Relaxed point defects in Ac2ZnO4 (P42/ncm)

Each is one defect in a periodic cell, named by the atoms that it adds and removes. Nearby atoms may have rearranged, and its site needn't be the most stable one. Unless it was free, the lattice is the bulk crystal's, which may come from another functional.

One O vacancy (Ac32O63Zn16, charge +2), relaxed in r2SCAN:
111
Lattice="11.2468 0 0 0 11.2468 0 0 0 13.2733" pbc="T T T"
O 9.805 4.253 0.14
O 4.255 9.804 0.141
O 4.209 4.208 0.201
O 9.851 9.849 0.203
Zn 2.837 2.836 0.286
Zn 11.222 11.221 0.288
Ac 5.739 2.813 1.837
Ac 2.813 5.737 1.835
Ac 8.359 5.7 1.783
Ac 11.246 8.317 1.836
Ac 5.703 8.356 1.781
Ac 8.319 11.246 1.835
Ac 11.158 2.902 1.918
Ac 2.902 11.156 1.918
O 0.234 0.232 2.331
O 2.584 2.583 2.332
O 8.318 2.623 2.349
O 2.623 8.317 2.35
O 5.742 0.19 2.353
O 0.193 5.74 2.352
O 5.798 5.796 2.357
O 8.263 8.261 2.359
O 8.582 5.474 4.217
O 5.477 8.581 4.217
O 5.514 3.014 4.266
O 11.039 3.018 4.318
O 3.016 5.512 4.265
O 11.045 8.546 4.265
O 3.019 11.038 4.318
O 8.547 11.043 4.265
Ac 2.865 2.865 4.808
Ac 8.446 2.907 4.845
Ac 5.635 5.632 4.833
Ac 11.152 5.613 4.845
Ac 2.906 8.443 4.845
Ac 8.426 8.424 4.833
Ac 5.614 11.151 4.847
Ac 11.195 11.194 4.807
O 1.406 1.405 6.426
O 7.03 1.405 6.515
O 1.406 7.029 6.514
O 7.03 7.028 6.529
O 4.224 1.411 6.599
O 9.836 1.4 6.6
Zn 5.624 2.818 6.564
Zn 11.238 2.821 6.578
O 1.412 4.223 6.599
Zn 2.82 5.623 6.565
Zn 11.241 8.435 6.562
O 1.401 9.835 6.599
Zn 2.822 11.236 6.576
Zn 8.437 11.239 6.562
O 7.028 4.22 6.668
O 4.222 7.027 6.668
O 9.839 7.032 6.668
O 7.033 9.837 6.667
O 4.212 4.211 6.768
O 9.83 4.229 6.795
Zn 8.424 5.635 6.845
Zn 5.637 8.423 6.844
O 4.231 9.829 6.794
O 9.849 9.847 6.769
Ac 0.052 0.05 8.403
Ac 5.66 0.074 8.443
Ac 8.401 2.737 8.443
Ac 2.763 2.761 8.404
Ac 0.076 5.659 8.444
Ac 2.738 8.4 8.443
Ac 5.617 5.616 8.466
Ac 8.443 8.443 8.467
O 2.673 0.14 8.939
O 0.142 2.672 8.939
O 8.288 0.152 9.039
O 5.773 2.659 9.038
O 2.661 5.771 9.038
O 8.284 5.777 9.019
O 0.154 8.287 9.039
O 5.779 8.283 9.019
O 2.875 2.874 10.882
O 8.659 2.911 10.936
O 5.389 5.388 10.927
O 11.148 5.4 10.937
O 2.914 8.658 10.936
O 8.672 8.67 10.929
O 5.402 11.147 10.938
O 11.188 11.187 10.883
Ac 11.217 2.84 11.358
Ac 2.842 11.214 11.358
Ac 5.516 2.812 11.453
Ac 2.814 5.515 11.453
Ac 8.494 5.563 11.454
Ac 0.001 8.543 11.454
Ac 5.564 8.493 11.455
Ac 8.544 11.245 11.454
O 7.03 7.028 13.044
O 7.029 1.405 13.143
Zn 5.613 5.611 13.139
O 1.407 7.028 13.143
Zn 8.448 8.445 13.136
Zn 5.598 0.004 13.202
Zn 8.461 2.807 13.207
O 7.015 4.199 13.236
Zn 0.006 5.596 13.2
O 4.201 7.014 13.237
O 9.86 7.042 13.238
Zn 2.808 8.46 13.206
O 7.044 9.858 13.239
O 3.99 1.337 13.258
O 10.066 1.472 13.258
O 1.338 3.988 13.257
O 1.473 10.065 13.258

One O vacancy (Ac32O63Zn16, charge +1, atomic moments summing to 0.5 μB), relaxed in r2SCAN:
111
Lattice="11.2468 0 0 0 11.2468 0 0 0 13.2733" pbc="T T T"
O 4.106 1.357 0.008
O 9.957 1.454 0.008
Zn 8.442 2.811 0.001
O 1.359 4.103 -0.001
O 1.455 9.954 0.003
O 4.248 9.809 0.146
Zn 0.058 0.057 0.203
Zn 2.756 2.753 0.197
O 4.182 4.181 0.175
O 9.812 4.248 0.15
O 9.877 9.876 0.177
Ac 8.363 0.007 1.825
Ac 5.686 2.785 1.825
Ac 2.786 5.696 1.821
Ac 8.371 5.702 1.783
Ac 0.027 8.364 1.823
Ac 5.695 8.371 1.781
Ac 11.204 2.869 1.88
Ac 2.866 11.186 1.881
O 0.191 0.182 2.347
O 2.631 2.631 2.347
O 5.752 0.177 2.373
O 8.31 2.63 2.356
O 0.187 5.754 2.368
O 5.788 5.793 2.351
O 2.628 8.305 2.367
O 8.267 8.272 2.366
O 8.586 5.481 4.219
O 5.475 8.57 4.223
O 5.496 3.013 4.274
O 11.057 3.006 4.297
O 3.011 5.498 4.273
O 11.051 8.556 4.277
O 3.003 11.045 4.3
O 8.566 11.045 4.275
Ac 2.853 2.871 4.811
Ac 8.456 2.912 4.828
Ac 5.623 5.635 4.823
Ac 11.161 5.605 4.835
Ac 2.904 8.444 4.835
Ac 8.425 8.423 4.828
Ac 5.601 11.145 4.836
Ac 11.206 11.2 4.808
O 1.406 1.406 6.437
O 7.03 1.405 6.49
Zn 5.622 2.818 6.506
O 1.405 7.029 6.502
O 7.028 7.027 6.521
Zn 11.239 8.438 6.512
Zn 8.439 11.239 6.505
O 4.223 1.407 6.605
O 9.837 1.404 6.601
Zn 11.238 2.82 6.589
O 1.407 4.222 6.608
Zn 2.817 5.622 6.571
O 1.404 9.836 6.608
Zn 2.82 11.238 6.58
O 7.027 4.221 6.653
O 4.221 7.026 6.665
O 9.838 7.033 6.662
O 7.034 9.836 6.661
O 4.213 4.21 6.771
O 9.833 4.227 6.788
Zn 8.425 5.634 6.84
Zn 5.635 8.423 6.846
O 4.227 9.832 6.797
O 9.847 9.847 6.771
Ac 0.046 0.048 8.415
Ac 5.672 0.082 8.446
Ac 8.391 2.73 8.443
Ac 2.766 2.759 8.418
Ac 5.623 5.61 8.464
Ac 0.072 5.668 8.451
Ac 2.729 8.401 8.45
Ac 8.446 8.448 8.468
O 2.652 0.154 8.967
O 8.28 0.162 9.042
O 5.787 2.648 9.042
O 0.16 2.652 8.963
O 2.65 5.773 9.031
O 8.28 5.78 9.007
O 0.163 8.279 9.046
O 5.791 8.275 9.009
O 2.91 2.9 10.886
O 8.651 2.936 10.919
O 5.413 5.406 10.923
O 11.119 5.406 10.93
O 2.937 8.649 10.927
O 8.648 8.654 10.929
O 5.411 11.124 10.93
O 11.154 11.161 10.887
Ac 11.209 2.839 11.401
Ac 2.842 11.221 11.401
Ac 8.54 0.003 11.468
Ac 5.528 2.824 11.469
Ac 2.827 5.513 11.462
Ac 8.484 5.553 11.453
Ac 5.571 8.483 11.451
Ac 11.239 8.542 11.468
O 7.03 1.404 13.144
O 1.407 7.028 13.134
O 7.031 7.029 13.066
Zn 8.457 8.455 13.149
Zn 5.606 5.604 13.203
Zn 11.245 5.616 13.203
O 4.205 7.009 13.248
Zn 2.815 8.442 13.205
Zn 5.616 11.243 13.205
O 7.01 4.203 13.256
O 9.855 7.05 13.255
O 7.05 9.852 13.252

One Zn vacancy (Ac32O64Zn15, charge -2), loosely relaxed in r2SCAN:
111
Lattice="11.2468 0 0 0 11.2468 0 0 0 13.2733" pbc="T T T"
Zn 5.623 -0.001 0
O 4.232 1.405 0.023
O 9.807 1.438 0.001
Zn 8.43 2.817 0.001
O 1.406 4.23 0.02
O 7.029 4.218 0.001
Zn 0.001 5.622 0.002
Zn 5.623 5.623 0.001
O 4.218 7.029 0.001
Zn 2.816 8.43 0.001
O 1.439 9.808 0.001
Zn 2.819 2.818 0.073
O 9.803 9.803 0.109
O 4.218 4.219 0.168
O 9.841 4.23 0.176
O 4.23 9.841 0.178
Ac 2.633 0.016 1.754
Ac 8.493 0.015 1.767
Ac 0.02 2.632 1.75
Ac 5.683 2.732 1.813
Ac 2.731 5.678 1.815
Ac 8.417 5.674 1.81
Ac 5.679 8.422 1.811
Ac 0.019 8.5 1.763
O 5.866 0.173 2.382
O 2.653 2.648 2.388
O 8.257 2.644 2.382
O 5.819 5.821 2.378
O 0.17 5.868 2.374
O 2.647 8.254 2.381
O 8.268 8.264 2.382
O 0.142 0.139 2.504
O 5.453 2.979 4.272
O 11.067 2.985 4.274
O 2.985 5.453 4.272
O 8.61 5.454 4.272
O 5.453 8.605 4.273
O 11.061 8.611 4.268
O 2.989 11.069 4.275
O 8.615 11.063 4.27
Ac 2.846 2.846 4.805
Ac 8.484 2.849 4.812
Ac 5.588 5.581 4.813
Ac 11.21 5.595 4.794
Ac 2.847 8.488 4.81
Ac 8.481 8.483 4.821
Ac 5.597 11.204 4.798
Ac 11.195 11.19 4.859
O 1.418 1.417 6.471
O 7.029 1.408 6.464
O 1.408 7.028 6.463
O 7.025 7.025 6.474
O 4.221 1.406 6.634
O 9.83 1.416 6.634
Zn 0 2.822 6.617
Zn 5.624 2.81 6.636
O 1.406 4.221 6.631
O 7.027 4.219 6.635
Zn 2.811 5.623 6.634
Zn 8.436 5.622 6.635
O 4.219 7.027 6.634
O 9.841 7.024 6.635
Zn 0.001 8.424 6.65
Zn 5.623 8.436 6.635
O 1.417 9.829 6.633
O 7.026 9.84 6.638
Zn 2.822 11.246 6.622
Zn 8.424 0 6.655
O 4.221 4.22 6.796
O 9.84 4.217 6.803
O 4.219 9.838 6.807
O 9.83 9.829 6.797
Ac 0.06 0.052 8.41
Ac 5.652 0.04 8.476
Ac 2.762 2.767 8.45
Ac 8.397 2.761 8.458
Ac 0.041 5.649 8.473
Ac 5.661 5.661 8.458
Ac 2.757 8.4 8.459
Ac 8.403 8.4 8.465
O 2.637 0.186 9.002
O 8.263 0.179 8.997
O 0.183 2.633 9.003
O 5.791 2.64 9
O 2.64 5.794 8.996
O 8.265 5.793 8.998
O 0.177 8.258 8.997
O 5.794 8.264 8.997
O 11.109 11.103 10.77
O 2.981 2.978 10.893
O 8.602 2.99 10.891
O 5.424 5.426 10.895
O 11.073 5.38 10.892
O 2.993 8.599 10.892
O 8.602 8.592 10.885
O 5.38 11.078 10.901
Ac 5.572 2.83 11.467
Ac 11.228 2.753 11.51
Ac 2.824 5.569 11.462
Ac 8.513 5.563 11.458
Ac 5.572 8.514 11.458
Ac 11.233 8.611 11.522
Ac 2.748 11.228 11.508
Ac 8.616 11.227 11.52
O 7.018 1.404 13.098
O 1.406 7.016 13.098
O 7.029 7.026 13.109
O 1.445 1.443 13.165
Zn 8.429 8.428 13.199
O 9.842 7.014 13.253
O 7.016 9.842 13.255

O in place of one Ac atom (Ac31O65Zn16, charge -3), loosely relaxed in r2SCAN:
112
Lattice="11.2468 0 0 0 11.2468 0 0 0 13.2733" pbc="T T T"
O 4.216 1.393 0.048
O 9.846 1.403 0.049
O 1.423 9.847 0.011
O 9.881 4.186 0.12
O 4.217 6.991 0.07
Zn 8.423 8.422 0.145
O 7.044 9.848 0.058
Zn 0.007 11.245 0.06
Zn 5.634 0 0.224
O 4.227 4.221 0.208
O 9.848 9.838 0.214
O 4.236 9.813 0.276
Ac 2.776 0.046 1.843
Ac 8.381 0.092 1.816
Ac 0.052 2.773 1.813
Ac 0.058 8.383 1.828
Ac 5.668 2.917 1.902
Ac 2.661 5.63 1.859
Ac 8.601 5.581 1.857
Ac 5.62 8.2 1.895
O 6.131 5.626 2.122
O 0.188 0.172 2.348
O 5.823 0.249 2.344
O 2.617 2.673 2.368
O 8.27 2.73 2.406
O 11.24 5.8 2.374
O 8.297 8.193 2.365
O 2.575 8.267 2.413
O 4.911 5.792 2.931
O 11.069 2.909 4.247
O 5.383 2.586 4.304
O 2.463 5.407 4.325
O 8.763 5.439 4.311
O 11.082 8.625 4.283
O 5.453 8.814 4.256
O 2.927 11.114 4.288
O 8.622 11.121 4.26
Ac 11.236 0.038 4.819
Ac 5.59 0.051 4.809
Ac 2.848 2.91 4.812
Ac 2.885 8.452 4.837
Ac 8.456 8.459 4.828
Ac 8.515 2.902 4.863
Ac 0.009 5.544 4.873
Zn 5.616 2.933 6.346
Zn 5.618 8.386 6.323
Zn 2.901 5.621 6.398
Zn 8.38 5.626 6.413
O 1.431 1.43 6.492
O 7.041 1.431 6.502
O 1.419 7.054 6.548
Zn 0.002 8.447 6.5
Zn 2.834 0.004 6.561
Zn 8.435 0.003 6.573
O 9.849 7.036 6.635
O 7.106 7.124 6.604
O 1.412 9.854 6.615
O 7.026 9.856 6.581
O 4.227 1.419 6.715
O 9.854 1.404 6.655
O 4.153 7.112 6.746
O 9.846 9.846 6.745
Zn 0.013 2.814 6.847
O 1.416 4.225 6.779
O 7.096 4.163 6.778
O 9.852 4.226 6.822
O 4.226 9.845 6.76
O 4.163 4.172 6.896
Ac 5.692 5.718 8.253
Ac 5.679 0.019 8.422
Ac 8.364 8.409 8.446
Ac 2.827 2.749 8.472
Ac 8.327 2.746 8.459
Ac 0.068 5.739 8.45
Ac 2.794 8.397 8.477
Ac 0.043 11.214 8.469
O 8.268 0.109 9.019
O 0.169 2.576 9.012
O 2.609 0.111 9.054
O 5.839 2.526 9.123
O 2.566 5.896 9.119
O 8.288 5.86 9.079
O 0.172 8.361 9.061
O 5.832 8.36 9.095
O 8.651 2.902 10.936
O 5.431 5.442 10.895
O 11.078 5.437 10.929
O 8.631 8.664 10.922
O 5.43 11.07 10.918
O 11.031 11.101 10.943
O 2.975 2.944 10.951
O 3.026 8.626 10.997
Ac 11.241 2.798 11.435
Ac 2.887 5.585 11.448
Ac 8.449 5.615 11.447
Ac 5.585 2.793 11.486
Ac 5.627 8.526 11.495
Ac 11.175 8.519 11.483
Ac 2.89 11.22 11.477
Ac 8.445 11.186 11.466
O 1.414 1.403 13.144
Zn 8.445 2.814 13.133
Zn 0.003 5.614 13.069
Zn 5.646 5.601 13.11
O 1.401 7.033 13.131
O 7.035 7.041 13.055
O 7.041 1.401 13.154
O 7.059 4.205 13.175
O 9.852 7.033 13.244
Zn 2.833 8.426 13.216
Zn 2.831 2.819 13.264
O 1.403 4.208 13.271

Zn in place of one O atom (Ac32O63Zn17, charge -4, atomic moments summing to 0.9 μB), relaxed in r2SCAN:
112
Lattice="11.2468 0 0 0 11.2468 0 0 0 13.2733" pbc="T T T"
Zn 5.445 0.153 0.049
O 7.08 1.51 0.076
O 9.901 1.456 0.134
O 4.286 4.083 0.08
O 7.1 4.333 0.137
Zn 0.023 5.605 0.109
Zn 5.609 5.654 0.062
O 4.172 6.966 0.119
Zn 8.385 8.478 0.124
O 9.878 4.233 0.197
O 9.823 7.038 0.224
Zn 2.769 8.377 0.221
O 1.281 9.771 0.169
O 9.742 9.882 0.234
Zn 11.19 0.006 0.278
Zn 8.494 2.855 0.298
O 4.117 9.79 0.315
Ac 2.795 0.088 1.844
Ac 8.299 0.055 1.832
Ac 0.236 2.824 1.809
Ac 2.803 5.518 1.798
Ac 5.613 8.417 1.819
Ac 5.601 2.842 1.862
Ac 8.399 5.696 1.861
Ac 0.019 8.343 1.862
O 5.623 0.229 2.345
O 0.176 0.194 2.412
O 8.274 2.754 2.432
O 0.206 5.699 2.38
O 5.705 5.728 2.398
O 2.608 8.159 2.415
O 8.199 8.33 2.4
O 2.78 2.619 2.468
O 5.444 8.7 4.244
O 5.472 2.975 4.286
O 0.042 3.08 4.293
O 2.9 5.378 4.255
O 8.652 5.572 4.26
O 11.05 8.543 4.252
O 8.425 11.036 4.27
O 2.934 11.056 4.252
Ac 8.465 2.94 4.839
Ac 2.839 8.455 4.84
Ac 0.057 11.144 4.844
Ac 5.503 11.213 4.843
Ac 2.864 2.867 4.922
Ac 0.009 5.627 4.866
Ac 5.555 5.575 4.86
Ac 8.462 8.424 4.872
O 9.859 1.417 6.329
Zn 8.447 0.019 6.386
O 4.207 7.039 6.397
O 1.405 1.39 6.512
O 7.04 1.428 6.476
O 7.067 4.261 6.485
O 7.014 7.053 6.544
O 1.402 9.79 6.523
Zn 0.025 2.812 6.557
O 1.4 6.989 6.564
O 9.84 7.043 6.628
O 4.228 1.406 6.705
O 9.903 4.261 6.74
O 7.049 9.828 6.708
O 9.805 9.832 6.737
Zn 5.657 2.841 6.778
O 4.224 4.217 6.769
Zn 2.836 5.639 6.817
Zn 8.448 5.666 6.785
Zn 5.594 8.428 6.773
O 4.233 9.891 6.792
O 1.468 4.167 6.861
Zn 11.245 8.409 6.852
Zn 2.774 11.239 6.865
Ac 5.927 0.049 8.426
Ac 11.064 0.079 8.441
Ac 8.503 2.855 8.459
Ac 5.604 5.66 8.483
Ac 2.831 8.448 8.488
Ac 2.825 2.678 8.625
Ac 0.126 5.554 8.573
Ac 8.401 8.406 8.573
O 8.58 0.458 8.938
O 5.893 3.019 8.924
O 3.022 6.041 8.919
O 5.367 8.085 8.895
O 2.287 0.05 8.955
O 10.935 2.482 8.96
O 8.305 5.772 8.972
O 0.057 8.284 8.987
O 1.547 4.078 10.051
O 6.999 9.87 10.058
O 8.559 3.099 10.935
O 11.024 11.019 10.923
O 5.602 5.689 10.978
O 10.9 5.804 11.015
O 8.796 8.166 11.022
O 2.765 8.445 10.966
Zn 4.875 0.609 11.067
Ac 6.01 3.165 11.422
Ac 2.819 5.628 11.43
Ac 5.55 8.499 11.402
Ac 2.276 10.907 11.415
Ac 8.421 11.243 11.45
Ac 11.169 2.925 11.461
Ac 8.482 5.735 11.502
Ac 11.151 8.319 11.493
Zn 3.202 2.457 12.452
O 1.497 1.353 13.206
O 1.442 4.186 13.202
O 1.398 6.991 13.203
O 6.978 7.119 13.234
O 6.936 9.932 13.267

Zn in place of one Ac atom (Ac31O64Zn17, charge -2, atomic moments summing to 0.6 μB), relaxed in r2SCAN:
112
Lattice="11.2468 0 0 0 11.2468 0 0 0 13.2733" pbc="T T T"
O 9.834 1.409 0.008
O 7.013 4.21 0.019
O 4.212 7.012 0.016
O 1.412 9.833 0.01
O 4.205 4.204 0.098
Zn 11.244 5.624 0.144
O 9.836 7.028 0.07
O 7.029 9.835 0.07
Zn 5.625 11.243 0.147
O 9.825 4.22 0.222
Zn 8.42 8.419 0.23
O 4.221 9.824 0.222
O 9.839 9.838 0.223
Ac 2.748 0.067 1.788
Ac 8.402 0.117 1.829
Ac 0.069 2.748 1.787
Ac 5.628 2.827 1.816
Ac 2.827 5.627 1.816
Ac 0.119 8.4 1.83
Ac 8.325 5.586 1.861
Ac 5.587 8.322 1.86
O 5.781 0.238 2.341
O 2.65 2.651 2.349
O 0.243 5.776 2.341
O 0.191 0.187 2.363
O 8.21 2.688 2.423
O 5.613 5.613 2.358
O 2.687 8.209 2.421
O 8.212 8.212 2.388
O 11.158 2.885 4.232
O 2.883 11.157 4.234
O 5.33 2.911 4.298
Zn 5.236 5.237 4.27
O 2.917 5.33 4.299
O 8.829 5.426 4.264
O 11.137 8.657 4.259
O 5.427 8.824 4.264
O 8.658 11.134 4.258
Ac 0.026 0.025 4.817
Ac 5.52 0.056 4.825
Ac 2.778 2.775 4.818
Ac 0.058 5.522 4.823
Ac 8.467 8.463 4.817
Ac 8.523 2.888 4.856
Ac 2.889 8.521 4.855
Zn 8.393 5.631 6.346
Zn 5.633 8.39 6.344
Zn 8.434 0.013 6.435
O 7.019 1.446 6.437
Zn 5.609 2.965 6.414
Zn 2.966 5.608 6.416
O 1.45 7.02 6.437
Zn 0.015 8.433 6.438
O 9.883 7.023 6.545
O 7.023 9.882 6.542
O 1.387 1.386 6.578
O 7.152 7.15 6.616
O 9.837 1.406 6.66
O 4.209 1.451 6.66
O 1.453 4.207 6.66
O 9.88 4.232 6.739
O 1.408 9.836 6.66
O 9.848 9.848 6.722
O 4.233 9.876 6.739
Zn 2.816 0.008 6.84
Zn 0.01 2.815 6.841
O 7.145 4.168 6.822
O 4.169 7.144 6.824
O 4.209 4.207 7.084
Ac 5.765 5.762 8.27
Ac 11.237 5.727 8.427
Ac 8.419 8.419 8.44
Ac 5.728 11.235 8.428
Ac 8.368 2.747 8.469
Ac 2.792 2.788 8.459
Ac 2.748 8.369 8.469
Ac 11.208 11.204 8.463
O 2.64 0.105 9.011
O 8.324 0.101 9.045
O 0.105 2.639 9.012
O 0.101 8.321 9.046
O 5.904 2.459 9.124
O 2.464 5.902 9.124
O 8.405 5.893 9.083
O 5.891 8.4 9.082
O 2.961 2.958 10.921
O 5.495 5.495 10.895
O 11.036 5.456 10.917
O 5.457 11.036 10.918
O 11.035 11.034 10.949
O 8.6 3.013 10.964
O 3.015 8.6 10.966
O 8.588 8.586 10.957
Ac 5.607 2.822 11.448
Ac 11.187 2.904 11.444
Ac 2.824 5.604 11.45
Ac 2.905 11.186 11.442
Ac 8.49 5.65 11.464
Ac 11.142 8.437 11.488
Ac 5.652 8.491 11.464
Ac 8.437 11.139 11.488
O 1.401 1.397 13.081
O 7.032 1.4 13.121
Zn 2.811 2.809 13.136
Zn 8.433 2.826 13.141
Zn 5.607 5.606 13.066
O 1.401 7.031 13.121
Zn 2.828 8.432 13.14
O 7.013 7.013 13.219
Zn 11.237 11.234 13.153
O 4.212 1.391 13.252
O 1.393 4.21 13.252

Ac in place of one O atom (Ac33O63Zn16, charge -1), relaxed in r2SCAN:
112
Lattice="11.2468 0 0 0 11.2468 0 0 0 13.2733" pbc="T T T"
O 9.816 9.827 0.003
O 9.854 4.167 0.062
O 9.88 6.972 0.104
O 4.162 9.856 0.061
O 6.966 9.875 0.098
O 9.825 1.301 0.241
O 1.295 9.82 0.243
Zn 8.451 8.449 0.43
Ac 5.477 2.93 1.832
Ac 2.935 5.471 1.833
Ac 8.33 5.508 1.824
Ac 5.507 8.328 1.824
Ac 2.885 0.077 1.868
Ac 7.775 0.412 1.862
Ac 0.078 2.884 1.867
Ac 0.428 7.772 1.867
O 2.861 2.862 2.336
O 5.615 5.614 2.349
Ac 10.562 10.554 2.339
O 5.42 0.296 2.44
O 8.024 2.96 2.402
O 0.299 5.417 2.441
O 2.968 8.017 2.405
O 7.991 7.996 2.38
O 10.973 8.191 4.22
O 8.194 10.981 4.221
O 5.438 2.976 4.337
O 2.978 5.436 4.341
O 8.63 5.434 4.305
O 5.438 8.633 4.305
O 3.008 0.195 4.384
O 0.187 3.003 4.385
Ac 8.436 8.438 4.712
Ac 8.527 2.847 4.798
Ac 2.881 2.878 4.84
Ac 2.849 8.529 4.797
Ac 5.514 0.05 4.888
Ac 0.047 5.513 4.889
Ac 5.559 5.555 4.852
Ac 0.355 0.353 4.956
Zn 11.225 8.479 6.307
Zn 8.481 11.223 6.318
O 7.103 1.424 6.531
Zn 8.467 5.636 6.503
O 7.044 7.043 6.453
O 1.425 7.103 6.53
Zn 5.637 8.466 6.502
O 9.877 1.423 6.603
O 7.064 4.236 6.631
O 4.238 7.063 6.636
O 1.424 9.876 6.601
Zn 5.677 2.832 6.71
Zn 2.834 5.675 6.7
O 9.855 7.047 6.716
O 7.049 9.852 6.716
O 9.862 9.86 6.688
O 4.28 1.43 6.817
O 1.476 1.475 6.766
O 9.861 4.235 6.78
O 1.431 4.28 6.813
O 4.257 4.256 6.826
O 4.236 9.859 6.779
Zn 2.869 0.021 6.91
Zn 0.022 2.868 6.907
Ac 5.741 5.739 8.426
Ac 0.002 5.798 8.447
Ac 8.436 8.431 8.383
Ac 5.798 11.244 8.446
Ac 2.843 2.846 8.451
Ac 8.44 2.766 8.456
Ac 2.766 8.436 8.455
Ac 11.178 11.175 8.452
O 2.671 0.02 9.015
O 0.021 2.674 9.016
O 5.864 2.689 9.001
O 8.293 5.787 9.019
O 2.683 5.859 9.002
O 5.789 8.296 9.02
O 8.39 0.122 9.083
O 0.121 8.391 9.085
O 8.617 2.904 10.946
O 2.967 2.964 10.864
O 5.561 5.561 10.884
O 11.055 5.55 10.908
O 8.536 8.537 10.858
O 2.902 8.622 10.944
O 5.545 11.061 10.906
O 11.131 11.132 10.924
Ac 5.634 2.892 11.416
Ac 11.193 2.855 11.413
Ac 2.894 5.633 11.416
Ac 8.44 5.689 11.447
Ac 5.691 8.44 11.445
Ac 2.855 11.196 11.411
Ac 11.114 8.443 11.519
Ac 8.442 11.116 11.517
Zn 0.036 0.037 12.901
O 1.412 1.411 13.045
O 6.981 1.454 13.021
Zn 2.813 2.812 13.019
Zn 11.24 5.55 13
O 1.456 6.978 13.019
Zn 5.548 11.241 13
O 4.219 1.434 13.137
Zn 8.461 2.805 13.082
O 1.432 4.217 13.136
Zn 5.651 5.65 13.118
O 7.062 7.059 13.126
Zn 2.805 8.461 13.073
O 4.234 4.234 13.248
O 7.035 4.238 13.178
O 4.24 7.037 13.175

Ac in place of one O atom (Ac33O63Zn16, charge -3), relaxed in r2SCAN:
112
Lattice="11.2468 0 0 0 11.2468 0 0 0 13.2733" pbc="T T T"
O 9.861 4.157 0.015
O 4.156 9.859 0.012
O 9.884 6.971 0.124
O 6.972 9.884 0.126
O 9.821 1.287 0.294
O 1.283 9.816 0.297
Zn 8.462 8.464 0.433
Ac 5.484 2.937 1.808
Ac 2.939 5.487 1.808
Ac 8.332 5.515 1.813
Ac 5.517 8.335 1.814
Ac 2.875 0.065 1.865
Ac 7.784 0.434 1.88
Ac 0.069 2.872 1.865
Ac 0.42 7.777 1.881
O 2.882 2.881 2.325
O 5.606 5.602 2.348
Ac 10.574 10.573 2.334
O 5.41 0.256 2.435
O 8.043 2.982 2.405
O 0.265 5.406 2.436
O 2.979 8.047 2.403
O 8.004 8 2.392
O 10.985 8.161 4.237
O 8.162 10.986 4.237
O 5.46 2.956 4.304
O 2.956 5.465 4.305
O 8.6 5.456 4.301
O 5.453 8.599 4.3
O 2.999 0.231 4.38
O 0.228 2.998 4.381
Ac 8.439 8.438 4.724
Ac 2.891 2.887 4.838
Ac 8.504 2.851 4.806
Ac 2.852 8.499 4.806
Ac 5.514 0.057 4.889
Ac 0.062 5.509 4.89
Ac 5.557 5.555 4.853
Ac 0.346 0.355 4.957
Zn 11.23 8.469 6.339
Zn 8.469 11.23 6.341
Zn 8.462 5.639 6.504
O 7.04 7.039 6.494
Zn 5.639 8.46 6.506
O 7.094 1.424 6.57
O 9.87 1.429 6.594
O 7.058 4.235 6.614
O 1.424 7.092 6.571
O 4.236 7.056 6.611
O 1.426 9.868 6.59
O 9.859 9.861 6.64
O 9.859 4.228 6.709
O 9.852 7.044 6.716
O 4.227 9.858 6.707
O 7.041 9.852 6.713
O 4.276 1.433 6.796
O 1.468 1.467 6.802
Zn 5.679 2.829 6.773
O 1.435 4.274 6.797
O 4.258 4.256 6.754
Zn 2.831 5.677 6.775
Zn 2.862 0.024 6.882
Zn 0.026 2.864 6.894
Ac 8.455 8.456 8.411
Ac 8.455 2.803 8.482
Ac 2.867 2.862 8.475
Ac 5.72 5.72 8.455
Ac 11.201 5.761 8.471
Ac 2.802 8.456 8.482
Ac 11.15 11.148 8.466
Ac 5.759 11.2 8.471
O 5.777 2.806 8.975
O 11.189 2.79 8.997
O 8.391 5.67 8.998
O 2.807 5.779 8.975
O 5.67 8.391 8.997
O 2.79 11.186 8.993
O 8.466 0.017 9.058
O 0.019 8.467 9.06
O 8.56 2.804 10.947
O 2.859 2.856 10.881
O 5.637 5.639 10.892
O 11.142 5.62 10.922
O 8.455 8.451 10.865
O 2.8 8.55 10.949
O 5.621 11.139 10.922
O 11.216 11.213 10.919
Ac 11.241 2.845 11.382
Ac 5.652 2.868 11.39
Ac 2.869 5.654 11.39
Ac 8.433 5.716 11.42
Ac 5.712 8.433 11.42
Ac 2.849 11.241 11.381
Ac 11.136 8.425 11.484
Ac 8.424 11.132 11.482
Zn 0.034 0.033 12.898
Zn 11.242 5.548 13.018
Zn 5.55 11.241 13.021
O 1.411 1.405 13.131
O 6.965 1.472 13.071
Zn 2.812 2.81 13.053
Zn 8.469 2.799 13.062
Zn 5.655 5.655 13.085
O 1.473 6.963 13.077
Zn 2.797 8.468 13.07
O 4.219 1.436 13.168
O 1.438 4.217 13.164
O 4.238 4.237 13.196
O 7.04 4.241 13.19
O 4.242 7.04 13.194
O 7.064 7.065 13.169
O 9.823 9.825 13.217
